Relaxed surfaces of V2B (I4/mcm)

Miller indices refer to the conventional cell with roughly a = 5.3 Å, c = 4.4 Å. A slab's termination, or an adsorbate's site, needn't be the most stable one. Unless it was free, the lattice is the bulk crystal's, which may come from another functional.

A (101) slab (6 B and 12 V atoms), relaxed in RPBE with the first 6 atoms held:
18
Lattice="4.4069 0 0 -1.1236 4.2612 0 0 0 23.7152" pbc="T T F"
V 0.606 0.654 10.709
B 2.809 1.231 11
V 1.689 3.215 11.292
V -0.478 2.643 12.424
B 3.933 0.365 12.715
V 1.729 0.942 13.006
V 2.838 2.378 7.388
B 0.656 2.87 7.751
V 0.625 0.686 7.868
V 2.823 0.158 8.97
B 1.604 2.147 9.235
V -0.575 2.662 9.577
V 1.786 3.195 14.138
B -0.393 3.711 14.48
V 3.919 1.438 14.745
V 1.71 0.91 15.847
B 0.555 2.987 15.964
V 2.78 3.48 16.327

A (101) slab (6 B and 12 V atoms), relaxed in RPBE with the first 9 atoms held:
18
Lattice="4.4069 0 0 -1.1236 4.2612 0 0 0 23.7152" pbc="T T F"
V 2.838 2.378 6.138
B 0.656 2.87 6.501
V 0.625 0.686 6.618
V 2.823 0.158 7.72
B 1.604 2.147 7.985
V -0.575 2.662 8.327
V 0.606 0.654 9.459
B 2.809 1.231 9.75
V 1.689 3.215 10.042
V -0.493 2.681 11.176
B 3.868 0.432 11.368
V 1.699 0.934 11.766
V 1.808 3.209 12.871
B -0.363 3.689 13.263
V 3.931 1.427 13.477
V 1.725 0.912 14.591
B 0.577 2.978 14.703
V 2.788 3.474 15.077

A (101) slab with CO added as an adsorbate (18 B, 1 C, 1 O and 36 V atoms), relaxed in RPBE with the first 27 atoms held:
56
Lattice="-5.5305 4.2612 0 -2.1596 -8.5224 0 0 0 23.7152" pbc="T T F"
V -3.729 -6.145 6.138
V -4.852 -1.884 6.138
V -5.976 2.378 6.138
B -1.504 -5.652 6.501
B -2.627 -1.391 6.501
B -3.751 2.87 6.501
V -7.065 -3.575 6.618
V -2.658 -3.575 6.618
V -3.782 0.686 6.618
V -4.867 -4.103 7.72
V -5.991 0.158 7.72
V -1.584 0.158 7.72
B -6.086 -2.114 7.985
B -1.679 -2.114 7.985
B -2.803 2.147 7.985
V -2.735 -5.86 8.327
V -3.858 -1.599 8.327
V -4.982 2.662 8.327
V -7.084 -3.607 9.459
V -2.678 -3.607 9.459
V -3.801 0.654 9.459
B -4.881 -3.03 9.75
B -6.005 1.231 9.75
B -1.598 1.231 9.75
V -4.877 -5.308 10.042
V -6.001 -1.047 10.042
V -1.594 -1.047 10.042
V -2.652 -5.817 11.148
V -3.767 -1.579 11.181
V -4.904 2.677 11.188
B -2.711 -8.084 11.321
B -3.82 -3.817 11.373
B -4.946 0.421 11.388
V -5.988 -3.327 11.773
V -1.585 -3.338 11.784
V -2.707 0.941 11.764
V -4.764 -5.296 12.854
V -5.882 -1.067 12.926
V -1.466 -1.046 12.852
V -2.609 -7.108 13.327
B -2.535 -4.849 13.28
B -3.621 -0.553 13.275
B -4.758 3.667 13.288
V -3.732 -2.814 13.498
V -4.882 1.417 13.488
V -1.595 -3.339 14.591
V -2.568 0.933 14.63
B -5.962 -5.59 14.686
V -6.076 -3.38 14.73
B -2.633 -1.254 14.724
B -1.671 -5.596 14.761
V -3.779 -5.085 15.117
V -4.843 -0.804 15.072
V -0.444 -0.635 15.149
C -2.663 -6.848 15.455
O -7.457 -3.416 16.323

A (101) slab with CO added as an adsorbate (18 B, 1 C, 1 O and 36 V atoms), relaxed in RPBE with the first 27 atoms held:
56
Lattice="-5.5305 4.2612 0 -2.1596 -8.5224 0 0 0 23.7152" pbc="T T F"
V -3.729 -6.145 6.138
V -4.852 -1.884 6.138
V -5.976 2.378 6.138
B -1.504 -5.652 6.501
B -2.627 -1.391 6.501
B -3.751 2.87 6.501
V -7.065 -3.575 6.618
V -2.658 -3.575 6.618
V -3.782 0.686 6.618
V -4.867 -4.103 7.72
V -5.991 0.158 7.72
V -1.584 0.158 7.72
B -6.086 -2.114 7.985
B -1.679 -2.114 7.985
B -2.803 2.147 7.985
V -2.735 -5.86 8.327
V -3.858 -1.599 8.327
V -4.982 2.662 8.327
V -7.084 -3.607 9.459
V -2.678 -3.607 9.459
V -3.801 0.654 9.459
B -4.881 -3.03 9.75
B -6.005 1.231 9.75
B -1.598 1.231 9.75
V -4.877 -5.308 10.042
V -6.001 -1.047 10.042
V -1.594 -1.047 10.042
V -3.775 -1.556 11.136
V -2.656 -5.849 11.18
V -4.893 2.679 11.18
B -3.831 -3.827 11.322
B -2.692 -8.104 11.398
B -4.933 0.432 11.393
V -5.985 -3.314 11.768
V -1.572 -3.328 11.754
V -2.703 0.929 11.784
V -4.748 -5.3 12.87
V -1.487 -1.064 12.933
V -5.894 -1.049 12.864
B -6.907 -4.798 13.272
B -2.515 -4.834 13.258
V -3.741 -2.824 13.313
B -3.676 -0.565 13.253
V -2.638 -7.097 13.505
V -4.868 1.457 13.491
V -2.725 0.897 14.604
B -5.937 -5.517 14.721
B -1.607 -5.545 14.692
V -1.622 -3.369 14.67
V -5.847 -3.332 14.701
B -2.72 -1.377 14.82
V -3.714 -4.932 15.112
V -4.879 -0.856 15.12
V -0.433 -0.751 15.079
C -3.555 -2.711 15.421
O -4.681 -2.532 16.269

A (101) slab (18 B and 36 V atoms), relaxed in RPBE with the first 27 atoms held:
54
Lattice="-5.5305 4.2612 0 -2.1596 -8.5224 0 0 0 23.7152" pbc="T T F"
V -3.729 -6.145 6.138
V -4.852 -1.884 6.138
V -5.976 2.378 6.138
B -1.504 -5.652 6.501
B -2.627 -1.391 6.501
B -3.751 2.87 6.501
V -7.065 -3.575 6.618
V -2.658 -3.575 6.618
V -3.782 0.686 6.618
V -4.867 -4.103 7.72
V -5.991 0.158 7.72
V -1.584 0.158 7.72
B -6.086 -2.114 7.985
B -1.679 -2.114 7.985
B -2.803 2.147 7.985
V -2.735 -5.86 8.327
V -3.858 -1.599 8.327
V -4.982 2.662 8.327
V -7.084 -3.607 9.459
V -2.678 -3.607 9.459
V -3.801 0.654 9.459
B -4.881 -3.03 9.75
B -6.005 1.231 9.75
B -1.598 1.231 9.75
V -4.877 -5.308 10.042
V -6.001 -1.047 10.042
V -1.594 -1.047 10.042
V -2.652 -5.842 11.175
V -3.776 -1.581 11.175
V -4.899 2.681 11.175
B -2.698 -8.091 11.369
B -3.821 -3.83 11.37
B -4.945 0.432 11.369
V -5.991 -3.327 11.766
V -1.584 -3.326 11.767
V -2.707 0.935 11.767
V -4.759 -5.314 12.872
V -5.883 -1.053 12.87
V -1.475 -1.054 12.872
B -6.931 -4.832 13.262
B -2.523 -4.833 13.262
B -3.647 -0.572 13.261
V -2.636 -7.095 13.476
V -3.759 -2.835 13.476
V -4.881 1.427 13.476
V -5.965 -3.35 14.591
V -1.557 -3.351 14.59
V -2.682 0.911 14.59
B -5.99 -5.545 14.704
B -1.582 -5.546 14.703
B -2.707 -1.283 14.704
V -3.779 -5.048 15.075
V -4.902 -0.787 15.075
V -0.496 -0.784 15.075

A (211) slab (10 B and 20 V atoms), relaxed in RPBE with the first 10 atoms held:
30
Lattice="4.4069 0 0 -1.036 6.9044 0 0 0 24.0834" pbc="T T F"
V 3.849 3.416 10.275
B 1.685 6.596 10.454
B 0.562 4.993 11.513
V 3.841 1.268 11.692
V 1.642 3.034 12.032
V 2.765 5.349 12.052
V 1.602 0.21 12.391
B 3.845 3.39 12.571
B 2.721 1.787 13.629
V 0.558 4.967 13.809
B 1.683 4.4 7.48
V 0.479 0.891 7.585
V -0.571 4.846 7.776
V 2.814 2.49 7.872
B 0.676 3.078 8.199
V 1.673 6.555 8.157
B 3.733 1.167 9.493
V 1.692 4.49 9.645
V 1.566 1.664 9.886
V -0.525 6.199 9.896
V 0.525 2.184 14.187
V 2.841 6.718 14.198
V 2.715 3.893 14.438
B 1.71 0.311 14.591
V 2.734 1.827 15.926
B -0.676 5.305 15.885
V 1.593 5.893 16.211
V 0.571 3.537 16.307
V 0.557 0.587 16.499
B 2.724 3.983 16.604

A (211) slab (10 B and 20 V atoms), relaxed in RPBE with the first 16 atoms held:
30
Lattice="4.4069 0 0 -1.036 6.9044 0 0 0 24.0834" pbc="T T F"
B 1.683 4.4 6.23
V 0.479 0.891 6.335
V -0.571 4.846 6.526
V 2.814 2.49 6.622
B 0.676 3.078 6.949
V 1.673 6.555 6.907
B 3.733 1.167 8.243
V 1.692 4.49 8.395
V 1.566 1.664 8.636
V -0.525 6.199 8.646
V 3.849 3.416 9.025
B 1.685 6.596 9.204
B 0.562 4.993 10.263
V 3.841 1.268 10.442
V 1.642 3.034 10.782
V 2.765 5.349 10.802
V 1.586 0.194 11.107
B -0.503 3.464 11.265
B 2.651 1.658 12.426
V 0.524 4.999 12.619
V 0.476 2.174 12.917
V 2.828 6.688 12.955
V 2.693 3.848 13.16
B 1.696 0.318 13.321
V 2.702 1.799 14.687
B -0.727 5.26 14.66
V 0.536 3.495 15.042
V 1.553 5.862 14.954
V 0.52 0.554 15.228
B 2.681 3.946 15.34

A (211) slab with CO added as an adsorbate (20 B, 1 C, 1 O and 40 V atoms), relaxed in RPBE with the first 32 atoms held:
62
Lattice="3.3708 6.9044 0 -5.4429 6.9044 0 0 0 24.0834" pbc="T T F"
B -2.724 4.4 6.23
B 1.683 4.4 6.23
V -4.964 7.796 6.335
V -0.557 7.796 6.335
V -0.571 4.846 6.526
V -1.607 11.75 6.526
V -1.593 2.49 6.622
V -2.629 9.394 6.622
B 0.676 3.078 6.949
V -2.734 6.555 6.907
V 1.673 6.555 6.907
B -0.36 9.982 6.949
B -0.674 1.167 8.243
B -1.71 8.071 8.243
V -2.715 4.49 8.395
V 1.692 4.49 8.395
V -0.525 6.199 8.646
V -3.877 8.568 8.636
V 0.53 8.568 8.636
V -1.561 13.103 8.646
V -0.558 3.416 9.025
V -1.594 10.32 9.025
B -2.721 6.596 9.204
B 1.685 6.596 9.204
B -3.845 4.993 10.263
B 0.562 4.993 10.263
V -0.566 1.268 10.442
V -1.602 8.173 10.442
V -1.642 5.349 10.802
V -3.801 9.938 10.782
V 0.606 9.938 10.782
V -2.678 12.253 10.802
V -3.859 7.1 11.109
V 0.554 7.099 11.121
B -0.496 3.469 11.252
B -1.542 10.36 11.267
B -2.796 8.57 12.428
B 1.605 8.558 12.463
V -3.881 4.993 12.612
V 0.532 4.989 12.598
V 0.478 2.175 12.914
V -1.602 6.682 12.923
V -0.571 9.072 12.93
V 2.825 6.687 12.968
V -1.71 3.847 13.131
V -2.751 10.766 13.156
B -3.751 7.222 13.327
B 0.65 7.201 13.335
B -0.722 5.253 14.584
B -1.748 12.139 14.65
V -2.751 8.708 14.688
V 1.659 8.725 14.758
V -2.843 5.847 14.937
V 0.555 3.519 15.026
V 1.556 5.826 15.034
V -0.5 10.377 15.037
V -4.947 7.411 15.22
B -1.71 3.947 15.287
V -0.558 7.385 15.277
B -2.733 10.828 15.335
C 1.013 7.488 16.316
O 2.313 7.517 16.546

A (211) slab with CO added as an adsorbate (20 B, 1 C, 1 O and 40 V atoms), relaxed in RPBE with the first 32 atoms held:
62
Lattice="3.3708 6.9044 0 -5.4429 6.9044 0 0 0 24.0834" pbc="T T F"
B -2.724 4.4 6.23
B 1.683 4.4 6.23
V -4.964 7.796 6.335
V -0.557 7.796 6.335
V -0.571 4.846 6.526
V -1.607 11.75 6.526
V -1.593 2.49 6.622
V -2.629 9.394 6.622
B 0.676 3.078 6.949
V -2.734 6.555 6.907
V 1.673 6.555 6.907
B -0.36 9.982 6.949
B -0.674 1.167 8.243
B -1.71 8.071 8.243
V -2.715 4.49 8.395
V 1.692 4.49 8.395
V -0.525 6.199 8.646
V -3.877 8.568 8.636
V 0.53 8.568 8.636
V -1.561 13.103 8.646
V -0.558 3.416 9.025
V -1.594 10.32 9.025
B -2.721 6.596 9.204
B 1.685 6.596 9.204
B -3.845 4.993 10.263
B 0.562 4.993 10.263
V -0.566 1.268 10.442
V -1.602 8.173 10.442
V -1.642 5.349 10.802
V -3.801 9.938 10.782
V 0.606 9.938 10.782
V -2.678 12.253 10.802
V -3.856 7.099 11.109
V 0.552 7.099 11.12
B -0.498 3.465 11.26
B -1.539 10.365 11.257
B -2.802 8.564 12.432
B 1.606 8.57 12.458
V -3.882 4.994 12.598
V 0.535 4.987 12.615
V 0.468 2.171 12.932
V -1.592 6.687 12.94
V 2.817 6.684 12.936
V -0.579 9.081 12.919
V -1.711 3.865 13.14
V -2.752 10.761 13.141
B -3.751 7.219 13.333
B 0.656 7.213 13.345
B -0.698 5.255 14.619
B -1.759 12.16 14.583
V -2.751 8.716 14.694
V 1.645 8.727 14.739
V -2.817 5.839 14.931
V 1.599 5.874 15.046
V -0.525 10.422 15.023
V 0.53 3.467 15.072
V -0.544 7.408 15.222
B -1.726 3.955 15.302
V -4.956 7.379 15.285
B -2.762 10.84 15.306
C 2.271 7.493 16.303
O 0.967 7.544 16.552

A (211) slab (20 B and 40 V atoms), relaxed in RPBE with the first 32 atoms held:
60
Lattice="3.3708 6.9044 0 -5.4429 6.9044 0 0 0 24.0834" pbc="T T F"
B -2.724 4.4 6.23
B 1.683 4.4 6.23
V -4.964 7.796 6.335
V -0.557 7.796 6.335
V -0.571 4.846 6.526
V -1.607 11.75 6.526
V -1.593 2.49 6.622
V -2.629 9.394 6.622
B 0.676 3.078 6.949
V -2.734 6.555 6.907
V 1.673 6.555 6.907
B -0.36 9.982 6.949
B -0.674 1.167 8.243
B -1.71 8.071 8.243
V -2.715 4.49 8.395
V 1.692 4.49 8.395
V -0.525 6.199 8.646
V -3.877 8.568 8.636
V 0.53 8.568 8.636
V -1.561 13.103 8.646
V -0.558 3.416 9.025
V -1.594 10.32 9.025
B -2.721 6.596 9.204
B 1.685 6.596 9.204
B -3.845 4.993 10.263
B 0.562 4.993 10.263
V -0.566 1.268 10.442
V -1.602 8.173 10.442
V -1.642 5.349 10.802
V -3.801 9.938 10.782
V 0.606 9.938 10.782
V -2.678 12.253 10.802
V -3.856 7.098 11.107
V 0.551 7.098 11.107
B -0.503 3.464 11.265
B -1.539 10.369 11.265
B -2.792 8.562 12.427
B 1.615 8.563 12.426
V -3.883 4.999 12.619
V 0.524 5 12.619
V 0.477 2.174 12.917
V -0.559 9.078 12.916
V -1.579 6.688 12.956
V 2.828 6.688 12.956
V -1.714 3.848 13.16
V -2.75 10.752 13.16
B -3.746 7.223 13.321
B 0.661 7.223 13.321
B -0.727 5.258 14.659
V -2.739 8.703 14.688
V 1.668 8.703 14.687
B -1.763 12.163 14.66
V 0.537 3.496 15.042
V -2.853 5.862 14.955
V 1.554 5.862 14.955
V -0.499 10.399 15.041
V -4.922 7.455 15.23
V -0.514 7.456 15.229
B -1.724 3.946 15.34
B -2.76 10.849 15.339

A (112) slab (10 B and 20 V atoms), relaxed in RPBE with the first 17 atoms held:
30
Lattice="4.4069 0 0 0 7.6076 0 0 0 23.5109" pbc="T T F"
V 0.849 1.902 6.142
V 3.959 4.403 6.73
V 3.959 7.008 6.73
B 1.79 0.032 6.853
B 1.79 3.771 6.853
V 2.891 1.902 7.312
V 1.713 5.706 7.817
B 2.759 3.805 8.538
B 2.759 7.606 8.538
V 0.573 0.631 8.609
V 0.573 3.173 8.609
V 3.929 5.706 9.219
V 2.813 1.902 9.871
B 3.933 0 10.505
B 3.933 3.804 10.505
V 1.729 4.45 10.505
V 1.729 6.961 10.505
V 0.639 1.902 11.137
V 3.942 5.706 11.822
V 2.887 0.631 12.404
V 2.887 3.172 12.404
B 0.704 0 12.479
B 0.704 3.804 12.479
V 1.748 5.706 13.206
V 0.567 1.902 13.702
B 1.671 0.036 14.163
B 1.671 3.768 14.163
V 3.908 4.393 14.29
V 3.908 7.019 14.29
V 2.615 1.902 14.879

A (112) slab with CO added as an adsorbate (20 B, 1 C, 1 O and 40 V atoms), relaxed in RPBE with the first 34 atoms held:
62
Lattice="4.4069 7.6076 0 -4.4069 7.6076 0 0 0 23.5109" pbc="T T F"
V 0.849 1.902 6.142
V 0.849 9.509 6.142
V -0.448 4.403 6.73
V -0.448 7.008 6.73
V 3.959 7.008 6.73
V -0.448 12.011 6.73
B 1.79 3.771 6.853
B -2.616 7.64 6.853
B 1.79 7.64 6.853
B 1.79 11.379 6.853
V -1.515 9.509 7.312
V 2.891 9.509 7.312
V -2.694 5.706 7.817
V 1.713 5.706 7.817
B -1.647 3.805 8.538
B -1.647 7.606 8.538
B 2.759 7.606 8.538
B -1.647 11.413 8.538
V 0.573 3.173 8.609
V -3.833 8.238 8.609
V 0.573 8.238 8.609
V 0.573 10.781 8.609
V -0.478 5.706 9.219
V -0.478 13.313 9.219
V -1.594 9.509 9.871
V 2.813 9.509 9.871
B -0.474 3.804 10.505
V 1.729 4.45 10.505
V -2.678 6.961 10.505
V 1.729 6.961 10.505
B -0.474 7.608 10.505
B 3.933 7.608 10.505
B -0.474 11.411 10.505
V 1.729 12.058 10.505
V 0.645 1.897 11.089
V 0.63 9.507 11.146
V -0.471 5.724 11.815
V -0.465 13.304 11.823
V -1.533 3.156 12.363
B 0.653 3.829 12.432
B -3.692 7.574 12.436
V -1.5 8.243 12.414
V 2.893 8.229 12.407
B 0.712 7.626 12.493
V -1.553 10.805 12.464
B 0.694 11.395 12.474
V -2.637 5.682 13.19
V 1.728 5.727 13.224
V 0.596 1.878 13.566
V 0.565 9.509 13.744
B -2.728 7.623 14.126
B 1.681 11.341 14.119
V 3.906 6.999 14.246
B 1.71 7.698 14.215
B 1.658 3.826 14.33
V -0.495 4.371 14.349
V -0.458 7.008 14.307
V -0.44 12.01 14.286
V 2.86 9.611 14.915
V -1.901 9.479 14.966
C 0.792 2.938 15.377
O -0.347 3.275 16.098

A (112) slab with CO added as an adsorbate (20 B, 1 C, 1 O and 40 V atoms), relaxed in RPBE with the first 34 atoms held:
62
Lattice="4.4069 7.6076 0 -4.4069 7.6076 0 0 0 23.5109" pbc="T T F"
V 0.849 1.902 6.142
V 0.849 9.509 6.142
V -0.448 4.403 6.73
V -0.448 7.008 6.73
V 3.959 7.008 6.73
V -0.448 12.011 6.73
B 1.79 3.771 6.853
B -2.616 7.64 6.853
B 1.79 7.64 6.853
B 1.79 11.379 6.853
V -1.515 9.509 7.312
V 2.891 9.509 7.312
V -2.694 5.706 7.817
V 1.713 5.706 7.817
B -1.647 3.805 8.538
B -1.647 7.606 8.538
B 2.759 7.606 8.538
B -1.647 11.413 8.538
V 0.573 3.173 8.609
V -3.833 8.238 8.609
V 0.573 8.238 8.609
V 0.573 10.781 8.609
V -0.478 5.706 9.219
V -0.478 13.313 9.219
V -1.594 9.509 9.871
V 2.813 9.509 9.871
B -0.474 3.804 10.505
V 1.729 4.45 10.505
V -2.678 6.961 10.505
V 1.729 6.961 10.505
B -0.474 7.608 10.505
B 3.933 7.608 10.505
B -0.474 11.411 10.505
V 1.729 12.058 10.505
V 0.638 1.902 11.109
V 0.636 9.509 11.142
V -0.469 5.711 11.839
V -0.47 13.308 11.839
V -1.526 3.173 12.398
V -1.516 8.24 12.392
V 2.88 8.238 12.398
V -1.516 10.779 12.392
B 0.708 3.817 12.472
B -3.699 7.594 12.472
B 0.7 7.619 12.495
B 0.7 11.4 12.495
V -2.663 5.683 13.214
V 1.744 5.728 13.215
V 0.567 1.902 13.643
V 0.469 9.509 13.707
B 1.689 3.79 14.103
B -2.718 7.622 14.103
B 1.662 7.688 14.171
B 1.662 11.33 14.171
V -0.498 4.359 14.324
V -0.496 7.049 14.319
V 3.908 7.052 14.324
V -0.496 11.969 14.319
V 2.779 9.509 14.893
V -2.099 9.509 15.099
C 0.097 1.902 15.799
O 1.093 1.902 16.635

A (112) slab (20 B and 40 V atoms), relaxed in RPBE with the first 34 atoms held:
60
Lattice="4.4069 7.6076 0 -4.4069 7.6076 0 0 0 23.5109" pbc="T T F"
V 0.849 1.902 6.142
V 0.849 9.509 6.142
V -0.448 4.403 6.73
V -0.448 7.008 6.73
V 3.959 7.008 6.73
V -0.448 12.011 6.73
B 1.79 3.771 6.853
B -2.616 7.64 6.853
B 1.79 7.64 6.853
B 1.79 11.379 6.853
V -1.515 9.509 7.312
V 2.891 9.509 7.312
V -2.694 5.706 7.817
V 1.713 5.706 7.817
B -1.647 3.805 8.538
B -1.647 7.606 8.538
B 2.759 7.606 8.538
B -1.647 11.413 8.538
V 0.573 3.173 8.609
V -3.833 8.238 8.609
V 0.573 8.238 8.609
V 0.573 10.781 8.609
V -0.478 5.706 9.219
V -0.478 13.313 9.219
V -1.594 9.509 9.871
V 2.813 9.509 9.871
B -0.474 3.804 10.505
V 1.729 4.45 10.505
V -2.678 6.961 10.505
V 1.729 6.961 10.505
B -0.474 7.608 10.505
B 3.933 7.608 10.505
B -0.474 11.411 10.505
V 1.729 12.058 10.505
V 0.639 1.902 11.138
V 0.639 9.51 11.139
V -0.465 5.707 11.823
V -0.465 13.312 11.822
V -1.52 3.172 12.404
V -1.52 8.239 12.406
V 2.887 8.238 12.406
V -1.52 10.781 12.404
B 0.702 3.804 12.48
B -3.704 7.607 12.478
B 0.703 7.608 12.478
B 0.702 11.412 12.479
V -2.659 5.705 13.206
V 1.747 5.706 13.206
V 0.57 1.902 13.7
V 0.567 9.51 13.7
B 1.67 3.77 14.161
B -2.74 7.641 14.162
B 1.666 7.643 14.163
B 1.671 11.376 14.163
V -0.498 4.39 14.293
V -0.498 7.014 14.284
V 3.907 7.015 14.287
V -0.497 12 14.29
V -1.796 9.511 14.875
V 2.611 9.511 14.876

A (101) slab with H added as an adsorbate (18 B, 1 H and 36 V atoms), relaxed in RPBE with the first 27 atoms held:
55
Lattice="-5.5305 4.2612 0 -2.1596 -8.5224 0 0 0 23.7152" pbc="T T F"
V -3.729 -6.145 6.138
V -4.852 -1.884 6.138
V -5.976 2.378 6.138
B -1.504 -5.652 6.501
B -2.627 -1.391 6.501
B -3.751 2.87 6.501
V -7.065 -3.575 6.618
V -2.658 -3.575 6.618
V -3.782 0.686 6.618
V -4.867 -4.103 7.72
V -5.991 0.158 7.72
V -1.584 0.158 7.72
B -6.086 -2.114 7.985
B -1.679 -2.114 7.985
B -2.803 2.147 7.985
V -2.735 -5.86 8.327
V -3.858 -1.599 8.327
V -4.982 2.662 8.327
V -7.084 -3.607 9.459
V -2.678 -3.607 9.459
V -3.801 0.654 9.459
B -4.881 -3.03 9.75
B -6.005 1.231 9.75
B -1.598 1.231 9.75
V -4.877 -5.308 10.042
V -6.001 -1.047 10.042
V -1.594 -1.047 10.042
V -2.655 -5.84 11.178
V -3.777 -1.576 11.181
V -4.9 2.686 11.171
B -2.7 -8.085 11.369
B -3.824 -3.829 11.363
B -4.951 0.438 11.358
V -5.99 -3.313 11.768
V -1.583 -3.323 11.759
V -2.714 0.931 11.771
V -4.764 -5.306 12.882
V -5.881 -1.05 12.873
V -1.479 -1.047 12.858
B -6.937 -4.817 13.257
B -2.522 -4.824 13.261
B -3.651 -0.573 13.295
V -3.738 -2.835 13.447
V -2.656 -7.091 13.482
V -4.885 1.446 13.461
V -5.948 -3.33 14.646
V -1.513 -3.338 14.575
V -2.702 0.918 14.603
B -5.996 -5.531 14.7
B -1.603 -5.535 14.684
B -2.669 -1.295 14.685
V -3.796 -4.987 15.079
V -4.896 -1.003 15.126
V -0.5 -0.782 15.075
H -5.101 -2.593 16.075

A (101) slab with H added as an adsorbate (18 B, 1 H and 36 V atoms), relaxed in RPBE with the first 27 atoms held:
55
Lattice="-5.5305 4.2612 0 -2.1596 -8.5224 0 0 0 23.7152" pbc="T T F"
V -3.729 -6.145 6.138
V -4.852 -1.884 6.138
V -5.976 2.378 6.138
B -1.504 -5.652 6.501
B -2.627 -1.391 6.501
B -3.751 2.87 6.501
V -7.065 -3.575 6.618
V -2.658 -3.575 6.618
V -3.782 0.686 6.618
V -4.867 -4.103 7.72
V -5.991 0.158 7.72
V -1.584 0.158 7.72
B -6.086 -2.114 7.985
B -1.679 -2.114 7.985
B -2.803 2.147 7.985
V -2.735 -5.86 8.327
V -3.858 -1.599 8.327
V -4.982 2.662 8.327
V -7.084 -3.607 9.459
V -2.678 -3.607 9.459
V -3.801 0.654 9.459
B -4.881 -3.03 9.75
B -6.005 1.231 9.75
B -1.598 1.231 9.75
V -4.877 -5.308 10.042
V -6.001 -1.047 10.042
V -1.594 -1.047 10.042
V -2.653 -5.842 11.171
V -3.776 -1.578 11.174
V -4.901 2.677 11.189
B -2.701 -8.091 11.36
B -3.821 -3.83 11.368
B -4.936 0.432 11.39
V -5.993 -3.333 11.765
V -1.582 -3.321 11.766
V -2.706 0.937 11.763
V -4.763 -5.317 12.857
V -5.89 -1.054 12.868
V -1.475 -1.051 12.869
B -2.536 -4.833 13.246
B -6.924 -4.832 13.277
B -3.65 -0.562 13.258
V -2.633 -7.097 13.463
V -3.777 -2.828 13.467
V -4.869 1.429 13.509
V -1.596 -3.367 14.591
V -5.968 -3.336 14.593
V -2.632 0.901 14.581
B -5.943 -5.513 14.69
B -1.596 -5.543 14.693
B -2.714 -1.29 14.699
V -3.764 -5.024 15.078
V -4.914 -0.767 15.069
V -0.497 -0.835 15.094
H -5.573 1.494 15.332

A (211) slab with H added as an adsorbate (20 B, 1 H and 40 V atoms), relaxed in RPBE with the first 32 atoms held:
61
Lattice="3.3708 6.9044 0 -5.4429 6.9044 0 0 0 24.0834" pbc="T T F"
B -2.724 4.4 6.23
B 1.683 4.4 6.23
V -4.964 7.796 6.335
V -0.557 7.796 6.335
V -0.571 4.846 6.526
V -1.607 11.75 6.526
V -1.593 2.49 6.622
V -2.629 9.394 6.622
B 0.676 3.078 6.949
V -2.734 6.555 6.907
V 1.673 6.555 6.907
B -0.36 9.982 6.949
B -0.674 1.167 8.243
B -1.71 8.071 8.243
V -2.715 4.49 8.395
V 1.692 4.49 8.395
V -0.525 6.199 8.646
V -3.877 8.568 8.636
V 0.53 8.568 8.636
V -1.561 13.103 8.646
V -0.558 3.416 9.025
V -1.594 10.32 9.025
B -2.721 6.596 9.204
B 1.685 6.596 9.204
B -3.845 4.993 10.263
B 0.562 4.993 10.263
V -0.566 1.268 10.442
V -1.602 8.173 10.442
V -1.642 5.349 10.802
V -3.801 9.938 10.782
V 0.606 9.938 10.782
V -2.678 12.253 10.802
V -3.855 7.099 11.108
V 0.549 7.096 11.106
B -0.503 3.462 11.264
B -1.538 10.371 11.262
B -2.791 8.561 12.441
B 1.61 8.562 12.424
V -3.884 4.998 12.625
V 0.521 4.995 12.618
V 0.473 2.17 12.92
V -0.564 9.075 12.916
V -1.578 6.682 12.953
V 2.826 6.689 12.95
V -2.752 10.757 13.147
V -1.717 3.848 13.154
B -3.742 7.214 13.316
B 0.658 7.217 13.315
B -0.728 5.251 14.653
V -2.736 8.68 14.704
V 1.637 8.702 14.689
B -1.775 12.144 14.65
V 0.526 3.485 15.036
V -2.842 5.856 14.975
V 1.555 5.853 14.953
V -0.5 10.397 15.038
V -4.951 7.409 15.205
V -0.488 7.443 15.228
B -1.73 3.942 15.333
B -2.765 10.826 15.324
H -3.218 7.408 16.052

A (211) slab with H added as an adsorbate (20 B, 1 H and 40 V atoms), relaxed in RPBE with the first 32 atoms held:
61
Lattice="3.3708 6.9044 0 -5.4429 6.9044 0 0 0 24.0834" pbc="T T F"
B -2.724 4.4 6.23
B 1.683 4.4 6.23
V -4.964 7.796 6.335
V -0.557 7.796 6.335
V -0.571 4.846 6.526
V -1.607 11.75 6.526
V -1.593 2.49 6.622
V -2.629 9.394 6.622
B 0.676 3.078 6.949
V -2.734 6.555 6.907
V 1.673 6.555 6.907
B -0.36 9.982 6.949
B -0.674 1.167 8.243
B -1.71 8.071 8.243
V -2.715 4.49 8.395
V 1.692 4.49 8.395
V -0.525 6.199 8.646
V -3.877 8.568 8.636
V 0.53 8.568 8.636
V -1.561 13.103 8.646
V -0.558 3.416 9.025
V -1.594 10.32 9.025
B -2.721 6.596 9.204
B 1.685 6.596 9.204
B -3.845 4.993 10.263
B 0.562 4.993 10.263
V -0.566 1.268 10.442
V -1.602 8.173 10.442
V -1.642 5.349 10.802
V -3.801 9.938 10.782
V 0.606 9.938 10.782
V -2.678 12.253 10.802
V -3.858 7.098 11.108
V 0.552 7.097 11.11
B -0.503 3.465 11.265
B -1.539 10.367 11.263
B -2.794 8.562 12.439
B 1.614 8.563 12.429
V -3.882 4.993 12.619
V 0.526 4.996 12.619
V 0.477 2.174 12.914
V -1.579 6.681 12.947
V -0.564 9.072 12.925
V 2.833 6.684 12.954
V -2.751 10.76 13.147
V -1.717 3.851 13.159
B -3.749 7.215 13.321
B 0.667 7.222 13.331
B -0.722 5.253 14.653
V -2.763 8.68 14.703
V 1.683 8.708 14.692
B -1.756 12.141 14.659
V 0.535 3.49 15.032
V -2.848 5.854 14.954
V 1.57 5.861 14.95
V -0.499 10.375 15.053
V -4.976 7.445 15.217
V -0.531 7.426 15.216
B -1.728 3.947 15.337
B -2.763 10.826 15.324
H -2.346 7.384 16.027
